Relaxed point defects in VMn3S4 (R-3m)

Each is one defect in a periodic cell, named by the atoms that it adds and removes. Nearby atoms may have rearranged, and its site needn't be the most stable one. Unless it was free, the lattice is the bulk crystal's, which may come from another functional.

One V vacancy (Mn36S48V11, net moment 3 μB), relaxed in r2SCAN+rVV10:
95
Lattice="0 4.1634 11.7833 -10.8815 -6.2566 0.004 -21.7629 -25.0263 0.0162" pbc="T T T"
S -27.198 -26.061 1.433
S -25.38 -22.931 1.426
S -21.746 -22.892 1.417
S -19.913 -19.797 1.414
S -18.117 -16.688 1.416
S -16.293 -13.548 1.425
S -12.697 -13.541 1.41
S -14.492 -10.431 1.412
S -10.864 -10.417 1.418
S -8.958 -7.326 1.443
S -7.229 -4.161 1.414
S -1.889 -1.07 1.439
Mn -10.864 -8.293 2.784
Mn -9.083 -5.274 2.84
Mn -29 -27.152 2.931
Mn -27.186 -24.016 2.928
Mn -23.526 -24.043 2.853
Mn -21.746 -20.939 2.883
Mn -19.938 -17.756 2.916
Mn -18.154 -14.63 2.914
Mn -14.491 -14.639 2.923
Mn -16.305 -11.503 2.92
Mn -12.672 -11.5 2.912
Mn -3.574 -2.117 2.906
S -30.807 -28.162 4.407
S -25.376 -25.011 4.414
S -23.566 -21.906 4.403
S -21.746 -18.791 4.385
S -18.124 -18.772 4.401
S -19.957 -15.642 4.399
S -16.32 -15.638 4.393
S -14.486 -12.515 4.396
S -12.653 -9.386 4.395
S -10.864 -6.255 4.388
S -7.234 -6.241 4.402
S -5.408 -3.125 4.385
Mn -32.627 -29.191 5.899
Mn -27.186 -26.063 5.897
Mn -25.37 -22.934 5.895
Mn -23.551 -19.809 5.901
Mn -19.94 -19.809 5.901
Mn -21.746 -16.677 5.892
Mn -18.147 -16.678 5.891
Mn -16.305 -13.55 5.889
Mn -14.463 -10.421 5.887
Mn -12.67 -7.291 5.878
Mn -9.058 -7.291 5.878
Mn -7.24 -4.164 5.883
S -27.202 -23.974 7.393
S -25.376 -20.859 7.377
S -21.746 -20.845 7.391
S -19.957 -17.714 7.383
S -18.124 -14.585 7.382
S -16.29 -11.461 7.385
S -12.653 -11.457 7.379
S -14.486 -8.328 7.378
S -10.864 -8.308 7.394
S -9.044 -5.193 7.376
S -7.234 -2.089 7.365
S -1.803 1.063 7.372
Mn -3.609 0.053 8.846
Mn -29.035 -24.982 8.873
Mn -23.526 -21.827 8.938
Mn -19.938 -15.601 8.867
Mn -16.304 -15.597 8.858
Mn -18.119 -12.46 8.855
Mn -14.456 -12.468 8.865
Mn -12.672 -9.344 8.863
Mn -10.864 -6.159 8.896
Mn -9.084 -3.057 8.926
Mn -5.424 -3.083 8.85
Mn -21.746 -18.806 8.994
S -30.72 -26.03 10.34
S -23.652 -19.773 10.335
S -5.412 -1.039 10.345
S -25.381 -22.938 10.365
S -21.746 -16.682 10.361
S -18.117 -16.668 10.367
S -19.913 -13.559 10.368
S -16.316 -13.552 10.353
S -14.493 -10.411 10.363
S -12.697 -7.302 10.364
S -10.864 -4.207 10.362
S -7.229 -4.169 10.353
V -27.186 -23.981 11.789
V -25.376 -20.853 11.787
V -23.552 -17.743 11.792
V -19.939 -17.743 11.792
V -21.746 -14.595 11.783
V -18.095 -14.596 11.783
V -16.305 -11.469 11.781
V -14.515 -8.339 11.779
V -12.671 -5.194 11.77
V -9.058 -5.194 11.77
V -7.233 -2.083 11.775
